Relaxed crystal structures

RbGdHgS3 (Cmcm), relaxed in r2SCAN:
{"group": "Cmcm", "cell": {"a": 4.161, "b": 14.889, "c": 10.768}, "sites": [["Rb", "4c", 0, 0.2644, 0.25], ["Gd", "4a", 0, 0, 0], ["Hg", "4c", 0, 0.5546, 0.25], ["S", "4c", 0, 0.9423, 0.25], ["S", "8f", 0, 0.3764, 0.5424]]}

BaGdCuTe3 (Cmcm), relaxed in r2SCAN:
{"group": "Cmcm", "cell": {"a": 4.455, "b": 14.948, "c": 11.511}, "sites": [["Ba", "4c", 0, 0.2508, 0.25], ["Gd", "4a", 0, 0, 0], ["Cu", "4c", 0, 0.5321, 0.25], ["Te", "4c", 0, 0.9304, 0.25], ["Te", "8f", 0, 0.3634, 0.5646]]}

SrGdCuTe3 (Cmcm), relaxed in r2SCAN:
{"group": "Cmcm", "cell": {"a": 4.366, "b": 14.553, "c": 11.478}, "sites": [["Sr", "4c", 0, 0.2459, 0.25], ["Gd", "4a", 0, 0, 0], ["Cu", "4c", 0, 0.5287, 0.25], ["Te", "4c", 0, 0.9214, 0.25], ["Te", "8f", 0, 0.3596, 0.5693]]}

BaGdCuTe2Se (Cmcm), relaxed in r2SCAN:
{"group": "Cmcm", "cell": {"a": 4.375, "b": 14.8, "c": 10.974}, "sites": [["Ba", "4c", 0, 0.2701, 0.25], ["Gd", "4a", 0, 0, 0], ["Cu", "4c", 0, 0.5294, 0.25], ["Se", "4c", 0, 0.9385, 0.25], ["Te", "8f", 0, 0.3597, 0.563]]}

BaGdMnAsTe2 (Cmcm), relaxed in r2SCAN:
{"group": "Cmcm", "cell": {"a": 4.444, "b": 14.874, "c": 11.211}, "sites": [["Ba", "4c", 0, 0.2717, 0.25], ["Gd", "4a", 0, 0, 0], ["Mn", "4c", 0, 0.5264, 0.25], ["As", "4c", 0, 0.9405, 0.25], ["Te", "8f", 0, 0.358, 0.56]]}

LiLaGdSbTe2 (Cmcm), relaxed in r2SCAN:
{"group": "Cmcm", "cell": {"a": 4.462, "b": 14.281, "c": 11.278}, "sites": [["La", "4c", 0, 0.2548, 0.25], ["Gd", "4a", 0, 0, 0], ["Li", "4c", 0, 0.5214, 0.25], ["Sb", "4c", 0, 0.9132, 0.25], ["Te", "8f", 0, 0.3536, 0.5656]]}
